Relaxed surfaces of YOCl (P4/nmm)

Miller indices refer to the conventional cell with roughly a = 3.9 Å, c = 6.6 Å. A slab's termination, or an adsorbate's site, needn't be the most stable one. Unless it was free, the lattice is the bulk crystal's, which may come from another functional.

A (001) slab (4 Cl, 4 O and 4 Y atoms), relaxed in r2SCAN+rVV10:
12
Lattice="3.8868 0 0 0 3.8868 0 0 0 26.8707" pbc="T T F"
Cl 2.915 2.915 7.564
Y 0.972 0.972 9.02
O 2.915 0.972 10.124
O 0.972 2.915 10.124
Y 2.915 2.915 11.233
Cl 0.972 0.972 12.584
Cl 2.915 2.915 14.287
Y 0.972 0.972 15.638
O 2.915 0.972 16.746
O 0.972 2.915 16.746
Y 2.915 2.915 17.851
Cl 0.972 0.972 19.306

A (001) slab (6 Cl, 6 O and 6 Y atoms), relaxed in r2SCAN+rVV10 with the first 8 atoms held:
18
Lattice="3.8868 0 0 0 3.8868 0 0 0 33.5068" pbc="T T F"
Cl 0.972 0.972 12.585
Cl 2.915 2.915 14.286
Y 0.972 0.972 15.64
O 2.915 0.972 16.753
O 0.972 2.915 16.753
Y 2.915 2.915 17.866
Cl 0.972 0.972 19.221
Cl 2.915 2.915 20.922
Cl 2.915 2.915 7.564
Y 0.972 0.972 9.02
O 2.915 0.972 10.124
O 0.972 2.915 10.124
Y 2.915 2.915 11.233
Y 0.972 0.972 22.274
O 2.915 0.972 23.382
O 0.972 2.915 23.382
Y 2.915 2.915 24.487
Cl 0.972 0.972 25.942
